Relaxed point defects in HfTeO5 (Cc)

Each is one defect in a periodic cell, named by the atoms that it adds and removes. Nearby atoms may have rearranged, and its site needn't be the most stable one. Unless it was free, the lattice is the bulk crystal's, which may come from another functional.

O in place of one Te atom (Hf10O51Te9, charge +1, atomic moments summing to 2.6 μB), loosely relaxed in r2SCAN:
70
Lattice="6.6361 -7.1522 -0.0405 -8.0861 -2.3841 5.3336 -5.1861 -7.1522 -5.2527" pbc="T T T"
Te -0.825 -13.105 -4.1
Hf -3.896 -10.735 -3.928
Hf -3.96 -5.934 -3.906
O -5.798 -6.715 -3.817
O -1.725 -9.898 -3.372
O -1.733 -14.643 -3.236
O 2.229 -11.444 -3.057
O -4.393 -9.095 -3.054
O -0.687 -12.201 -2.44
O -7.246 -9.849 -2.393
O -0.665 -7.416 -2.432
O -3.25 -6.715 -2.1
O -3.243 -11.579 -2.05
O 3.3 -9.256 -1.911
O -9.754 -9.119 -1.864
Te -1.589 -5.934 -1.601
Te -1.595 -10.708 -1.504
Te -8.043 -8.397 -1.386
Hf -4.599 -13.18 -1.296
Hf 1.976 -10.786 -1.262
Hf -4.393 -8.474 -1.253
O 0.123 -10.05 -1.162
Hf 2.007 -6.074 -1.201
O -6.455 -12.35 -1.056
O -6.36 -7.683 -1.127
O 0.102 -5.365 -1.075
O -2.48 -9.229 -0.867
O -2.462 -4.439 -0.654
O -2.377 -14.005 -0.611
O -9.098 -11.605 -0.572
O 4.091 -6.889 -0.593
O 1.559 -2.864 -0.467
O -4.979 -14.845 -0.378
O 1.519 -7.715 -0.362
O -5.052 -10.031 -0.305
O -5.022 -5.305 -0.245
O -1.414 -11.602 0.205
O -1.385 -2.136 0.22
O -8.008 -14.057 0.254
O -7.984 -9.275 0.304
O -2.11 -6.743 0.299
O -3.346 -7.19 0.391
O -3.947 -12.406 0.631
O 2.678 -5.205 0.588
O -10.579 -9.961 0.728
O -3.927 -2.856 0.712
Te -8.898 -10.72 1.22
Te -8.852 -5.911 1.163
Te -2.228 -3.565 1.182
Hf -5.292 -10.901 1.364
O -0.578 -4.374 1.442
Hf 1.432 -8.388 1.455
O -7.23 -11.447 1.557
O -7.179 -6.635 1.585
Hf -5.366 -5.751 1.571
O -0.61 -8.95 1.834
O -1.715 -8.259 2.033
O -9.81 -7.434 2.026
O -3.184 -5.064 2.102
O -3.529 -9.913 2.175
O 0.882 -6.701 2.174
O -5.607 -9.111 2.304
O -5.863 -4.069 2.294
O -8.82 -5.032 2.855
O -1.571 -7.334 3.077
O -4.53 -6.798 3.269
Te -3.105 -10.807 3.835
Te -2.957 -5.924 3.891
O -1.421 -10.029 4.114
Hf -6.159 -3.498 4.141

O in place of one Te atom (Hf10O51Te9, charge -1, atomic moments summing to 0.8 μB), loosely relaxed in r2SCAN:
70
Lattice="6.6361 -7.1522 -0.0405 -8.0861 -2.3841 5.3336 -5.1861 -7.1522 -5.2527" pbc="T T T"
Te -0.83 -13.084 -4.109
Hf -3.877 -10.632 -3.868
O -5.811 -6.707 -3.815
Hf -3.92 -6.057 -3.843
O -1.698 -9.869 -3.336
O -1.763 -14.626 -3.248
O 2.24 -11.566 -3.007
O -4.352 -8.964 -3.045
O -0.623 -7.416 -2.457
O -0.685 -12.181 -2.437
O -7.291 -9.856 -2.423
O -3.244 -11.551 -2.015
O -3.171 -6.739 -1.959
O 3.316 -9.229 -1.902
O -9.793 -9.123 -1.885
Te -1.586 -10.7 -1.465
Te -1.503 -5.956 -1.533
Te -8.083 -8.384 -1.428
Hf 1.999 -10.745 -1.298
Hf -4.588 -13.192 -1.211
O -6.454 -12.414 -1.161
O -6.405 -7.682 -1.186
Hf 2.041 -6.018 -1.217
O 0.181 -5.221 -1.188
O 0.133 -10.033 -1.129
Hf -4.412 -8.468 -1.136
O -2.481 -9.229 -0.801
O -2.438 -14.022 -0.601
O -9.057 -11.611 -0.581
O 4.124 -6.865 -0.604
O -2.486 -4.472 -0.62
O 1.602 -2.859 -0.424
O -5.042 -14.844 -0.295
O -5.067 -10.081 -0.323
O 1.548 -7.665 -0.336
O -5.106 -5.24 -0.286
O -8.011 -14.045 0.216
O -1.419 -11.639 0.207
O -7.966 -9.29 0.247
O -1.195 -6.746 0.171
O -1.399 -2.119 0.206
O -4.171 -7.23 0.536
O 2.686 -5.167 0.643
O -3.969 -12.393 0.687
O -10.514 -9.968 0.735
O -3.938 -2.848 0.707
Te -2.232 -3.578 1.147
Te -8.822 -10.725 1.223
Te -8.903 -5.923 1.206
Hf 1.335 -8.411 1.417
O -0.54 -4.294 1.43
O -7.155 -11.474 1.539
Hf -5.244 -10.654 1.5
O -7.241 -6.681 1.515
Hf -5.412 -5.884 1.494
O -0.733 -8.947 1.646
O -1.799 -8.155 1.767
O -9.831 -7.469 2.055
O -3.16 -5.1 2.057
O -3.359 -10 2.168
O -5.852 -8.998 2.312
O 0.832 -6.775 2.278
O -5.833 -4.121 2.296
O -8.797 -5.138 2.934
O -1.743 -7.513 3.006
O -4.594 -6.765 3.305
Te -3.034 -10.794 3.799
Te -2.968 -5.944 3.831
O -1.337 -10.058 4.131
Hf -6.084 -3.533 4.114

O in place of one Te atom (Hf10O51Te9, charge -3, atomic moments summing to 0.9 μB), loosely relaxed in r2SCAN:
70
Lattice="6.6361 -7.1522 -0.0405 -8.0861 -2.3841 5.3336 -5.1861 -7.1522 -5.2527" pbc="T T T"
Te -0.819 -13.069 -4.12
Hf -3.9 -10.588 -3.822
O -5.797 -6.682 -3.821
Hf -3.887 -6.059 -3.804
O -1.755 -14.606 -3.254
O -1.7 -9.879 -3.334
O 2.243 -11.539 -3.029
O -4.346 -8.931 -3.015
O -0.624 -7.444 -2.48
O -0.677 -12.175 -2.438
O -7.326 -9.867 -2.44
O -3.243 -11.558 -2.009
O -3.174 -6.723 -1.953
O 3.337 -9.202 -1.902
O -9.815 -9.109 -1.911
Te -1.587 -10.709 -1.458
Te -8.095 -8.387 -1.447
Te -1.468 -6.015 -1.435
Hf 1.977 -10.705 -1.319
O 0.211 -5.162 -1.315
Hf -4.603 -13.164 -1.174
O -6.474 -12.398 -1.168
O 0.112 -9.978 -1.162
O -6.418 -7.69 -1.203
Hf 2.031 -5.932 -1.24
Hf -4.377 -8.436 -1.014
O -2.476 -9.263 -0.773
O -2.438 -14.03 -0.604
O -9.059 -11.618 -0.597
O 4.155 -6.841 -0.616
O -2.489 -4.439 -0.622
O 1.599 -2.868 -0.387
O -5.033 -14.819 -0.264
O -5.086 -10.134 -0.347
O 1.565 -7.589 -0.331
O -5.174 -5.128 -0.346
O -8.023 -14.014 0.226
O -1.428 -11.654 0.207
O -7.967 -9.303 0.22
O -1.237 -6.795 0.164
O -1.415 -2.095 0.205
O -4.241 -7.461 0.648
O -3.948 -12.399 0.705
O -10.508 -9.977 0.708
O 2.692 -5.161 0.661
O -3.969 -2.814 0.703
Te -2.261 -3.571 1.118
Te -8.824 -10.731 1.213
Te -8.885 -5.962 1.226
Hf -5.321 -5.998 1.337
Hf 1.311 -8.341 1.401
O -0.557 -4.26 1.421
O -7.147 -11.487 1.514
Hf -5.233 -10.644 1.49
O -7.207 -6.701 1.451
O -0.689 -8.946 1.713
O -1.807 -8.172 1.797
O -3.156 -5.127 2.018
O -9.816 -7.482 2.09
O -3.341 -9.988 2.157
O -5.904 -9.057 2.346
O 0.838 -6.731 2.316
O -5.787 -4.257 2.319
O -8.772 -5.122 2.927
O -1.788 -7.523 3.083
O -4.614 -6.759 3.327
Te -3.022 -10.78 3.79
Te -2.973 -5.97 3.802
O -1.315 -10.075 4.131
Hf -6.06 -3.584 4.072

O in place of one Te atom (Hf10O51Te9, charge -5, atomic moments summing to 0.9 μB), loosely relaxed in r2SCAN:
70
Lattice="6.6361 -7.1522 -0.0405 -8.0861 -2.3841 5.3336 -5.1861 -7.1522 -5.2527" pbc="T T T"
Te -0.871 -13.026 -4.131
O 0.743 -13.868 -3.864
Hf -3.939 -10.493 -3.806
Hf -3.966 -6.227 -3.759
O -1.768 -14.586 -3.267
O -1.734 -9.861 -3.34
O -4.351 -8.764 -3.06
O 2.189 -11.673 -2.974
O -7.286 -9.779 -2.477
O -0.649 -7.408 -2.511
O -0.763 -12.217 -2.41
O -3.312 -11.475 -2.028
O 3.29 -9.199 -1.94
O -9.778 -9.112 -1.92
O -3.167 -6.71 -1.928
Te -1.641 -10.721 -1.486
Te -8.082 -8.358 -1.445
Te -1.454 -5.97 -1.437
Hf 1.949 -10.742 -1.313
Hf 2.042 -5.908 -1.258
O 0.233 -5.111 -1.343
Hf -4.94 -13.336 -1.189
O 0.075 -10.031 -1.211
O -6.411 -7.642 -1.169
Hf -4.317 -8.387 -1.014
O -6.54 -12.111 -0.911
O -2.455 -9.223 -0.815
O -2.498 -14.061 -0.62
O -9.103 -11.611 -0.566
O 4.11 -6.827 -0.62
O -2.513 -4.393 -0.644
O 1.53 -7.577 -0.42
O -5.059 -10.037 -0.336
O 1.54 -2.758 -0.341
O -5.083 -14.99 -0.212
O -5.208 -5.106 -0.236
O -1.538 -11.637 0.19
O -7.949 -9.311 0.207
O -1.338 -6.733 0.155
O -1.454 -2.092 0.17
O -8.099 -13.939 0.353
O -4.076 -12.452 0.641
O -4.162 -7.455 0.645
O -10.508 -9.968 0.697
O 2.625 -5.143 0.658
O -3.987 -2.789 0.691
Te -2.295 -3.565 1.121
Te -8.832 -10.736 1.193
Te -8.986 -5.968 1.168
O -0.761 -8.631 1.395
Hf 1.355 -8.264 1.375
O -7.301 -6.694 1.393
Hf -5.366 -6.132 1.377
O -0.567 -4.205 1.428
Hf -5.265 -10.612 1.462
O -7.162 -11.45 1.611
O -0.064 -9.734 1.833
O -3.137 -5.047 2.042
O -3.376 -9.957 2.134
O -9.858 -7.475 2.087
O -5.899 -8.968 2.285
O 0.882 -6.677 2.335
O -5.667 -4.565 2.523
O -8.836 -5.105 2.864
O -1.635 -7.127 3.193
O -4.525 -6.813 3.35
Te -3.056 -10.762 3.76
Te -2.888 -5.954 3.834
Hf -6.067 -3.513 4.015
O -1.37 -10.063 4.129

Hf in place of one O atom (Hf11O49Te10, charge +2), loosely relaxed in r2SCAN:
70
Lattice="6.6361 -7.1522 -0.0405 -8.0861 -2.3841 5.3336 -5.1861 -7.1522 -5.2527" pbc="T T T"
Te -0.804 -13.059 -4.031
Hf -3.994 -6.11 -3.889
Hf -3.958 -10.684 -3.765
O -5.832 -6.737 -3.614
O -1.789 -14.618 -3.363
O -1.828 -9.837 -3.172
O 2.612 -11.528 -2.997
O -4.538 -9.125 -2.797
O -0.59 -7.251 -2.824
O -0.655 -12.172 -2.37
O -7.352 -9.786 -2.379
O -3.284 -6.871 -2.009
O -3.247 -11.504 -1.91
O 3.452 -9.152 -1.945
O 0.537 -5.341 -1.871
Te -8.319 -8.316 -1.587
Te -1.565 -10.762 -1.393
Te -1.647 -5.932 -1.448
Hf -4.549 -13.263 -1.268
Hf 2.036 -10.788 -1.266
O 0.119 -9.991 -1.179
Hf -4.753 -8.178 -1.156
O -6.418 -12.402 -1.078
O -6.68 -7.613 -1.074
Hf 2.17 -5.94 -1.023
O -2.522 -13.971 -0.808
O -9.139 -11.713 -0.56
O 4.196 -6.778 -0.575
O -2.618 -9.303 -0.536
O -5.093 -5.328 -0.463
O 1.51 -7.61 -0.36
O -2.62 -4.42 -0.43
O -5.041 -14.848 -0.285
O 1.497 -2.892 -0.318
O -5.512 -9.548 0.139
O -8.276 -9.3 0.099
O -1.338 -6.961 0.107
O -7.949 -14.046 0.333
O -1.368 -11.647 0.275
O -1.442 -2.017 0.275
O -3.955 -12.217 0.572
O -10.68 -10.057 0.728
O -3.914 -7.469 0.719
O -4.041 -2.831 0.718
O 2.725 -5.099 0.781
Te -9.005 -10.882 1.15
Te -2.297 -8.331 1.177
Te -2.277 -3.479 1.194
Hf 1.169 -8.431 1.329
O -6.828 -6.582 1.325
Te -8.902 -5.865 1.275
Hf -5.255 -10.975 1.449
O -0.681 -9.16 1.434
O -0.612 -4.3 1.377
O -7.218 -11.413 1.455
Hf -7.051 -8.504 1.54
Hf -5.076 -5.659 1.452
O -3.219 -9.832 2.091
O -3.129 -5.017 2.148
O 0.768 -6.735 2.191
O -5.884 -4.142 2.275
O -5.625 -9.27 2.579
O -2.038 -7.43 2.849
O -8.681 -4.924 2.976
O -4.77 -1.995 3.273
O -4.587 -6.718 3.352
Te -2.981 -10.691 3.878
Te -2.886 -6.038 3.86
Hf -6.188 -3.621 4.092
O -1.337 -9.894 4.252

Hf in place of one O atom (Hf11O49Te10, charge +4), loosely relaxed in r2SCAN:
70
Lattice="6.6361 -7.1522 -0.0405 -8.0861 -2.3841 5.3336 -5.1861 -7.1522 -5.2527" pbc="T T T"
Te -1.102 -13.156 -4.114
O 0.773 -13.437 -3.905
Hf -3.881 -10.715 -3.881
Hf -3.972 -7.016 -3.942
O 1.894 -9.856 -3.194
O -1.834 -14.59 -3.146
O -2.027 -9.845 -3.145
O -4.434 -8.837 -3.086
O -0.619 -11.987 -2.664
O -0.808 -7.322 -2.43
O -7.267 -9.771 -2.339
O -3.315 -6.566 -2.087
O -3.27 -11.604 -1.925
O -9.891 -9.103 -1.855
O 3.759 -9.104 -1.885
Te -1.608 -10.722 -1.483
Te -1.598 -5.844 -1.499
Hf 1.908 -6.035 -1.365
O -0.059 -9.75 -1.294
Te -8.183 -8.378 -1.337
O -6.48 -7.561 -1.151
Hf -4.505 -13.097 -1.056
Hf 1.935 -9.983 -1.106
Hf -4.769 -8.614 -1.126
O 0.138 -5.254 -1.126
O -9.084 -11.6 -0.913
O -6.617 -12.758 -0.743
O -5.029 -4.721 -0.675
O 4.18 -6.87 -0.587
O -2.369 -4.334 -0.562
O -2.52 -14.029 -0.519
O -2.648 -9.326 -0.518
O -5.216 -10.304 -0.364
O 1.581 -7.853 -0.389
O 1.606 -2.957 -0.401
O -8.548 -13.96 0.147
O -1.196 -11.729 0.083
O -1.482 -6.837 0.153
O -7.974 -9.201 0.308
O -1.198 -2.05 0.337
O -5.179 -14.636 0.409
O -10.426 -10.122 0.576
O -4.056 -7.602 0.585
O -3.701 -12.231 0.744
O 2.391 -5.364 0.673
O -3.821 -2.634 0.796
Hf -5.287 -5.741 0.969
Hf -6.761 -13.763 1.091
Te -2.283 -8.257 1.111
Te -2.183 -3.505 1.199
Te -8.745 -10.704 1.304
Te -8.704 -5.883 1.294
O -0.637 -9.044 1.448
Hf 1.225 -8.316 1.527
O -7.049 -6.663 1.475
Hf -4.949 -10.69 1.55
O -0.557 -4.28 1.659
O -3.167 -5.115 1.85
O -5.712 -4.187 2.018
O -3.143 -9.713 2.175
O -9.75 -7.181 2.219
O -6.068 -9.334 2.299
O 0.68 -6.748 2.495
O -2.152 -7.4 2.827
O -8.365 -4.769 2.89
O -4.823 -6.786 3.097
Te -3.186 -5.999 3.593
Hf -5.88 -3.827 3.882
Te -2.714 -10.692 3.96
O -7.669 -2.769 4.481

Hf in place of one O atom (Hf11O49Te10, charge +6), loosely relaxed in r2SCAN:
70
Lattice="6.6361 -7.1522 -0.0405 -8.0861 -2.3841 5.3336 -5.1861 -7.1522 -5.2527" pbc="T T T"
Te -1.086 -13.202 -4.106
Hf -3.976 -6.958 -4.002
O 0.776 -13.437 -3.877
Hf -3.85 -10.693 -3.909
O -1.761 -9.781 -3.267
O -1.829 -14.592 -3.1
O -4.358 -8.836 -3.149
O -0.572 -11.96 -2.689
O -0.635 -7.375 -2.476
O -7.211 -9.766 -2.33
O -3.274 -6.695 -2.079
O -3.157 -11.52 -1.998
O 3.565 -9.149 -1.999
O -9.852 -9.141 -1.835
Te -1.604 -5.894 -1.491
Te -1.507 -10.727 -1.44
Te -8.158 -8.413 -1.306
Hf 1.871 -6.078 -1.297
O 0.06 -9.81 -1.229
Hf -4.683 -8.555 -1.189
Hf -4.529 -12.962 -1.08
O -6.469 -7.595 -1.079
O 0.104 -5.255 -1.128
Hf 2.025 -10.086 -0.926
O -6.605 -12.764 -0.776
O -9.015 -11.62 -0.647
O -2.553 -9.297 -0.579
O 4.145 -6.916 -0.604
O -5.006 -4.824 -0.631
O -5.099 -10.294 -0.468
O -2.401 -4.347 -0.531
O -9.182 -6.937 -0.435
O 1.626 -2.967 -0.434
O 1.581 -7.861 -0.348
O -8.479 -14.054 0.112
O -1.246 -11.757 0.119
O -1.443 -6.86 0.16
O -7.831 -9.381 0.321
O -1.272 -2.045 0.301
O -5.249 -14.559 0.474
O -10.405 -10.035 0.548
O -4.016 -7.621 0.582
O 2.44 -5.346 0.665
O -3.809 -12.252 0.783
O -3.829 -2.653 0.895
Hf -5.353 -5.836 1.042
Hf -6.829 -13.689 1.134
Te -2.264 -8.284 1.122
Te -2.139 -3.518 1.228
Te -8.784 -10.737 1.259
Te -8.791 -5.926 1.306
Hf -5.097 -10.576 1.471
O -0.618 -9.061 1.48
O -7.134 -6.696 1.503
O -7.001 -11.675 1.649
Hf 1.221 -8.286 1.576
O -0.494 -4.275 1.65
O -3.135 -5.053 1.951
O -5.729 -4.228 2.044
O -3.16 -9.778 2.125
O -9.826 -7.26 2.223
O -5.897 -9.073 2.259
O 0.701 -6.704 2.522
O -2.164 -7.434 2.831
O -8.476 -4.861 2.919
O -4.805 -6.688 3.118
Te -3.141 -6.008 3.613
Te -2.807 -10.725 3.897
Hf -5.921 -3.805 3.886
O -7.723 -2.816 4.454

Hf in place of one O atom (Hf11O49Te10, charge -2), loosely relaxed in r2SCAN:
70
Lattice="6.6361 -7.1522 -0.0405 -8.0861 -2.3841 5.3336 -5.1861 -7.1522 -5.2527" pbc="T T T"
Te -0.824 -13.155 -4.06
Hf -4.037 -5.807 -3.979
Hf -3.754 -10.735 -3.844
O -5.789 -6.774 -3.754
O -1.688 -14.71 -3.21
O 2.254 -11.204 -3.218
O -1.864 -9.825 -3.223
O -4.624 -9.264 -2.999
O -0.647 -12.167 -2.429
O -0.816 -7.422 -2.445
O -7.448 -9.913 -2.288
O 3.428 -9.087 -2.126
O -3.486 -6.672 -2.087
O -3.121 -11.549 -1.925
O -9.85 -9.167 -1.715
Te -1.791 -5.951 -1.518
Te -1.5 -10.687 -1.448
Hf 2.067 -10.697 -1.359
Te -8.14 -8.398 -1.37
Hf 2.203 -6.03 -1.448
Hf -4.463 -13.1 -1.339
Hf -4.681 -8.409 -1.256
O 0.177 -9.925 -1.228
O -6.5 -7.607 -1.128
O 0.35 -5.396 -0.895
O -2.571 -4.272 -0.937
O -6.192 -12.352 -0.697
O -2.541 -9.216 -0.713
O 4.101 -6.838 -0.675
O -2.393 -13.961 -0.623
O -5.002 -14.744 -0.408
O -9.41 -11.476 -0.388
O -5.164 -5.115 -0.405
O 1.38 -2.885 -0.408
O -5.13 -9.988 -0.265
O 1.502 -7.618 -0.093
O -1.392 -1.966 0.086
O -1.332 -11.575 0.229
O -7.936 -14.193 0.333
O -8.112 -9.161 0.365
O -3.856 -12.35 0.613
O -4.307 -7.508 0.627
O -3.833 -2.775 0.558
Hf 0.019 -6.625 0.739
O 2.702 -5.248 0.678
O -10.818 -9.865 0.833
O -0.529 -8.75 1.117
Te -2.158 -3.577 1.115
Te -9.062 -10.617 1.225
Te -2.472 -8.15 1.192
Te -8.821 -5.913 1.193
Hf -5.549 -11.083 1.25
Hf -5.227 -5.78 1.427
O -7.478 -11.535 1.454
Hf 1.375 -9.018 1.562
O -7.149 -6.6 1.572
O -3.265 -5.125 1.71
O 0.046 -4.989 1.913
O -3.208 -9.709 2.036
O -9.809 -7.447 2.039
O -5.769 -3.898 2.241
O -5.979 -9.443 2.316
O 1.022 -7.162 2.359
O -8.724 -4.958 2.827
O -1.857 -7.302 2.914
O -4.811 -6.832 3.215
Te -2.995 -10.689 3.74
O -1.312 -9.884 3.983
Te -2.783 -5.926 3.974
Hf -6.141 -3.601 4.205

Hf in place of one O atom (Hf11O49Te10, charge +3, atomic moments summing to 0.9 μB), loosely relaxed in r2SCAN:
70
Lattice="6.6361 -7.1522 -0.0405 -8.0861 -2.3841 5.3336 -5.1861 -7.1522 -5.2527" pbc="T T T"
Te -0.797 -13.049 -4.1
Hf -3.967 -10.797 -3.907
Hf -4 -5.909 -3.854
O -5.793 -6.685 -3.654
O -1.737 -14.619 -3.418
O -1.778 -9.812 -3.176
O 2.466 -11.228 -3.09
O -4.443 -9.184 -2.914
O -0.543 -7.08 -2.759
O -0.654 -12.179 -2.415
O -7.38 -9.775 -2.354
O -3.242 -11.502 -1.97
O -3.249 -6.736 -2.022
O 3.448 -9.176 -1.872
Te -8.339 -8.273 -1.648
Te -1.564 -10.795 -1.412
Hf -4.557 -13.209 -1.326
Hf -4.549 -8.294 -1.281
Te -1.492 -5.934 -1.316
Hf 1.993 -10.79 -1.194
O 0.113 -9.99 -1.172
O -6.434 -12.395 -1.063
Hf 2.092 -5.968 -1.144
O -6.578 -7.774 -0.979
O 0.236 -5.214 -0.969
O -2.46 -13.896 -0.909
O -2.596 -9.303 -0.556
O 4.179 -6.788 -0.61
O -9.154 -11.621 -0.523
O -2.548 -4.462 -0.46
O 1.537 -7.652 -0.419
O -5.117 -5.327 -0.408
O -4.989 -14.799 -0.297
O 1.508 -2.795 -0.344
O -5.256 -9.794 0.01
O -8.448 -9.148 0.091
O -1.384 -7.015 0.2
O -7.943 -14.008 0.335
O -1.299 -11.721 0.259
O -1.41 -2.053 0.298
O -3.889 -12.261 0.534
O -3.996 -7.549 0.734
O 2.717 -5.134 0.681
O -4.022 -2.843 0.713
O -10.749 -9.96 0.78
Hf -6.689 -8.734 0.967
Te -9.089 -10.746 1.204
Te -2.36 -8.376 1.242
Te -2.283 -3.494 1.221
O -7.238 -11.077 1.327
Hf 1.113 -8.414 1.282
Te -8.873 -5.935 1.259
Hf -5.223 -11.19 1.534
O -0.723 -9.176 1.475
Hf -5.158 -5.723 1.506
O -0.657 -4.319 1.518
O -6.822 -6.865 1.649
O -3.255 -9.908 2.1
O 0.78 -6.712 2.14
O -3.197 -5.011 2.148
O -5.938 -4.175 2.282
O -5.685 -9.336 2.514
O -2.096 -7.418 2.873
O -8.753 -5.01 2.97
O -4.793 -1.95 3.204
O -4.616 -6.703 3.393
Te -2.973 -10.73 3.9
Te -2.924 -5.988 3.882
Hf -6.169 -3.526 4.079
O -1.356 -9.889 4.203

Hf in place of one O atom (Hf11O49Te10, charge +5, atomic moments summing to 0.8 μB), loosely relaxed in r2SCAN:
70
Lattice="6.6361 -7.1522 -0.0405 -8.0861 -2.3841 5.3336 -5.1861 -7.1522 -5.2527" pbc="T T T"
Te -1.102 -13.164 -4.13
Hf -3.987 -7.01 -3.979
O 0.769 -13.437 -3.913
Hf -3.891 -10.716 -3.877
O 1.904 -9.8 -3.214
O -1.839 -14.573 -3.129
O -2.028 -9.848 -3.121
O -4.448 -8.838 -3.123
O -0.606 -11.983 -2.685
O -7.259 -9.756 -2.353
O -0.816 -7.331 -2.422
O -3.355 -6.609 -2.081
O -3.259 -11.629 -1.926
O -9.89 -9.103 -1.86
O 3.781 -9.084 -1.92
Te -1.605 -10.756 -1.478
Te -1.646 -5.865 -1.505
Hf 1.856 -5.952 -1.381
O -0.007 -9.859 -1.271
Te -8.176 -8.382 -1.327
Hf -4.746 -8.587 -1.16
Hf 1.979 -9.777 -1.125
O -6.472 -7.551 -1.12
O 0.065 -5.217 -1.113
Hf -4.51 -13.099 -1.026
O -9.079 -11.596 -0.911
O -6.615 -12.74 -0.724
O -4.959 -4.694 -0.703
O 4.192 -6.883 -0.593
O -2.56 -4.393 -0.558
O -2.529 -14.056 -0.487
O -2.612 -9.352 -0.502
O -5.197 -10.28 -0.4
O 1.575 -7.824 -0.403
O 1.631 -2.992 -0.411
O -8.554 -13.961 0.133
O -1.112 -11.834 0.052
O -1.481 -6.837 0.155
O -7.962 -9.219 0.312
O -1.197 -2.101 0.286
O -5.197 -14.609 0.434
O -10.429 -10.128 0.569
O -4.042 -7.619 0.588
O -3.668 -12.194 0.738
O 2.386 -5.38 0.658
O -3.837 -2.608 0.798
Hf -6.782 -13.737 1.121
Te -2.258 -8.261 1.118
Hf -5.327 -5.846 1.074
Te -2.206 -3.504 1.197
Te -8.755 -10.714 1.3
Te -8.714 -5.901 1.311
Hf -4.931 -10.642 1.51
O -0.607 -9.041 1.452
Hf 1.231 -8.268 1.553
O -7.072 -6.726 1.563
O -0.578 -4.288 1.617
O -3.169 -5.112 1.862
O -5.713 -4.241 2.009
O -3.117 -9.706 2.176
O -9.796 -7.176 2.228
O -6.047 -9.316 2.33
O 0.657 -6.716 2.508
O -2.146 -7.4 2.836
O -8.353 -4.765 2.882
O -4.814 -6.758 3.066
Te -3.156 -5.986 3.599
Te -2.695 -10.678 3.948
Hf -5.871 -3.846 3.88
O -7.649 -2.777 4.486

Hf in place of one O atom (Hf11O49Te10, charge +7, atomic moments summing to 0.8 μB), loosely relaxed in r2SCAN:
70
Lattice="6.6361 -7.1522 -0.0405 -8.0861 -2.3841 5.3336 -5.1861 -7.1522 -5.2527" pbc="T T T"
Te -1.088 -13.214 -4.115
Hf -3.986 -6.962 -4.037
O 0.773 -13.447 -3.881
Hf -3.876 -10.707 -3.909
O -1.752 -9.79 -3.258
O -4.365 -8.843 -3.178
O -1.838 -14.579 -3.081
O -0.571 -11.974 -2.696
O -0.647 -7.379 -2.46
O -7.205 -9.748 -2.344
O -3.306 -6.71 -2.087
O -3.163 -11.539 -2.003
O 3.6 -9.114 -2.037
O -9.855 -9.142 -1.831
Te -1.643 -5.908 -1.503
Te -1.518 -10.76 -1.445
Te -8.153 -8.416 -1.296
Hf 1.831 -5.998 -1.312
O 0.094 -9.922 -1.23
Hf -4.678 -8.547 -1.218
O -6.463 -7.586 -1.051
O 0.043 -5.222 -1.115
Hf -4.538 -12.983 -1.041
Hf 2.047 -9.833 -0.956
O -6.605 -12.75 -0.749
O -4.915 -4.757 -0.674
O -9.012 -11.626 -0.645
O -2.53 -9.32 -0.573
O 4.156 -6.931 -0.605
O -5.095 -10.286 -0.498
O -2.577 -4.404 -0.521
O 1.574 -7.843 -0.358
O -9.183 -6.963 -0.406
O 1.641 -3.006 -0.443
O -8.483 -14.057 0.111
O -1.165 -11.848 0.079
O -1.448 -6.858 0.152
O -1.266 -2.1 0.245
O -7.818 -9.396 0.327
O -5.254 -14.536 0.491
O -10.399 -10.046 0.549
O -4.013 -7.634 0.577
O 2.433 -5.367 0.658
O -3.766 -12.214 0.77
O -3.847 -2.619 0.898
Te -2.248 -8.283 1.119
Hf -5.375 -5.912 1.133
Hf -6.844 -13.684 1.166
Te -2.173 -3.515 1.223
Te -8.781 -10.741 1.268
Te -8.787 -5.933 1.317
Hf -5.078 -10.54 1.438
O -0.597 -9.055 1.472
Hf 1.22 -8.247 1.614
O -7.141 -6.738 1.574
O -0.53 -4.285 1.607
O -6.972 -11.665 1.686
O -3.154 -5.046 1.967
O -5.733 -4.271 2.035
O -3.141 -9.759 2.121
O -9.853 -7.243 2.231
O -5.898 -9.073 2.285
O 0.675 -6.669 2.528
O -2.154 -7.428 2.831
O -8.452 -4.842 2.904
O -4.796 -6.689 3.106
Te -3.117 -6.004 3.623
Te -2.775 -10.703 3.885
Hf -5.9 -3.834 3.889
O -7.691 -2.819 4.464
